Relaxed structures: I-42m V3S(110) on Fm-3m Au(110)

2 cells of V3S(110) on 5 of Au(110), with [1-1-1] along [1-11]; the film is strained by +3.8% and −4.0% in the plane and +0.7% along its normal. The learned potential PET-MAD placed the film on the substrate, for up to three pairs of terminations. DFT then relaxed up to 6 Å on each side of the interface, with the rest of the substrate held and the rest of the film rigid, and the same atoms of each slab alone.

The interface (40 Au, 16 S and 48 V atoms), relaxed in r2SCAN+rVV10:
104
Lattice="-5.8147 4.1116 0 -2.9074 -8.2232 0 0 0 38.4" pbc="T T F"
Au -4.355 -6.171 7.35
Au -7.262 -2.059 7.35
Au -4.355 -2.059 7.35
Au -1.447 -2.059 7.35
Au -4.355 2.052 7.35
Au -5.81 -4.115 8.609
Au -2.903 -4.115 8.609
Au -5.81 -0.004 8.609
Au -2.903 -0.004 8.609
Au -5.81 4.108 8.609
Au -4.357 -6.169 10.193
Au -7.264 -2.057 10.193
Au -4.357 -2.057 10.193
Au -1.45 -2.057 10.193
Au -4.357 2.054 10.193
Au -8.72 -4.111 11.607
Au -5.813 -4.111 11.607
Au -2.906 -4.111 11.607
Au -5.813 0.001 11.607
Au -2.906 0.001 11.607
Au -4.391 -6.147 13.057
Au -7.234 -2.064 13.109
Au -4.382 -2.053 13.132
Au -1.444 -2.07 13.074
Au -4.349 2.041 13.091
Au -8.689 -4.116 14.419
Au -2.926 -4.126 14.426
Au -2.944 -0.074 14.499
Au -5.78 -4.03 14.633
Au -5.822 -0.067 14.604
Au -4.325 -6.2 15.884
Au -1.6 -2.116 15.924
Au -4.347 1.912 15.961
Au -7.214 -2.086 16.143
Au -4.47 -1.928 16.799
Au -3.027 -4.203 17.216
Au -5.786 3.921 17.188
Au -2.698 0.127 17.378
Au -5.964 -4.332 17.548
Au -5.98 0.244 17.617
V -4.589 2.266 19.129
V -5.953 -1.938 19.163
V -4.677 -5.797 19.457
V -3.324 -1.668 19.456
V -2.181 -4.243 19.637
V -0.866 -0.06 19.614
S -2.4 -6.474 19.839
S -1.048 -2.277 19.912
S -3.127 0.611 19.946
S -4.447 -3.544 20.013
V -6.748 -4.061 20.455
V -5.347 0.093 20.479
V -3.491 -7.225 21.832
V -7.213 -1.498 21.847
V -5.766 2.643 21.847
V -4.147 -4.79 21.906
V -2.08 -3.123 21.858
V -4.823 -2.224 21.873
V -2.699 -0.644 21.866
V -3.368 1.88 21.864
V -6.784 -4.024 23.059
V -5.343 0.094 23.059
S -2.468 -6.459 23.767
S -4.569 -3.522 23.796
S -1.01 -2.343 23.768
S -3.121 0.586 23.785
V -4.789 -5.742 24.239
V -2.221 -4.235 24.243
V -3.332 -1.625 24.238
V -0.771 -0.119 24.242
V -6.082 -1.929 24.523
V -4.629 2.182 24.523
V -6.808 -3.986 25.889
V -5.355 0.125 25.889
V -2.944 -6.291 26.147
V -4.081 -3.696 26.148
V -1.49 -2.179 26.147
V -2.627 0.416 26.148
S -5.28 -5.638 26.543
S -1.775 -4.439 26.542
S -3.826 -1.526 26.543
S -0.322 -0.328 26.542
V -6.024 -1.852 27.468
V -4.571 2.26 27.468
V -5.437 -4.188 28.256
V -8.017 -3.367 28.256
V -3.983 -0.076 28.256
V -6.563 0.745 28.256
V -5.062 -6.569 28.766
V -2.567 -5.059 28.753
V -3.608 -2.458 28.766
V -1.113 -0.947 28.753
V -7.069 -4.761 30.111
V -5.616 -0.649 30.111
V -6.364 -2.751 30.183
V -4.91 1.361 30.183
V -3.339 -7.084 30.537
V -4.272 -4.529 30.54
V -1.885 -2.972 30.537
V -2.819 -0.417 30.54
S -2.036 -5.224 31.127
S -4.131 -2.278 31.13
S -0.582 -1.112 31.127
S -2.677 1.833 31.13

The strained slab of I-42m V3S(110) alone (16 S and 48 V atoms), relaxed in r2SCAN+rVV10:
64
Lattice="-5.8147 4.1116 0 -2.9074 -8.2232 0 0 0 25.6" pbc="T T F"
S -4.889 -4.359 6.735
S -3.436 -0.248 6.735
S -2.792 -7.292 6.751
S -1.339 -3.181 6.751
V -5.094 -6.581 7.48
V -2.594 -5.052 7.512
V -3.641 -2.47 7.48
V -1.14 -0.94 7.512
V -7.125 -4.837 7.817
V -6.373 -2.731 7.837
V -5.671 -0.725 7.817
V -4.92 1.381 7.837
V -4.38 -4.562 9.14
V -2.926 -0.45 9.14
V -3.336 -7.127 9.189
V -1.882 -3.015 9.189
V -4.729 -2.167 9.707
V -7.328 -1.317 9.708
V -3.275 1.945 9.707
V -5.874 2.795 9.708
V -6.785 -3.926 10.461
V -5.331 0.186 10.461
S -2.508 -6.514 11.434
S -4.613 -3.598 11.433
S -1.055 -2.402 11.434
S -3.16 0.513 11.433
V -4.785 -5.782 11.792
V -2.293 -4.225 11.807
V -3.332 -1.67 11.792
V -0.84 -0.114 11.807
V -6.105 -1.926 12.127
V -4.651 2.186 12.127
V -6.831 -3.983 13.494
V -5.377 0.129 13.494
V -2.966 -6.287 13.752
V -4.104 -3.692 13.753
V -1.513 -2.175 13.752
V -2.65 0.42 13.753
S -5.302 -5.634 14.147
S -1.798 -4.436 14.147
S -3.848 -1.522 14.147
S -0.344 -0.324 14.147
V -6.047 -1.848 15.073
V -4.593 2.264 15.073
V -5.459 -4.184 15.861
V -8.039 -3.363 15.861
V -4.006 -0.073 15.861
V -6.585 0.748 15.861
V -5.084 -6.566 16.371
V -2.589 -5.055 16.358
V -3.631 -2.454 16.371
V -1.135 -0.943 16.358
V -7.092 -4.757 17.715
V -5.638 -0.645 17.715
V -6.386 -2.747 17.787
V -4.933 1.365 17.787
V -3.361 -7.08 18.141
V -4.295 -4.525 18.145
V -1.908 -2.968 18.141
V -2.841 -0.414 18.145
S -2.058 -5.22 18.732
S -4.154 -2.275 18.735
S -0.605 -1.108 18.732
S -2.7 1.837 18.735
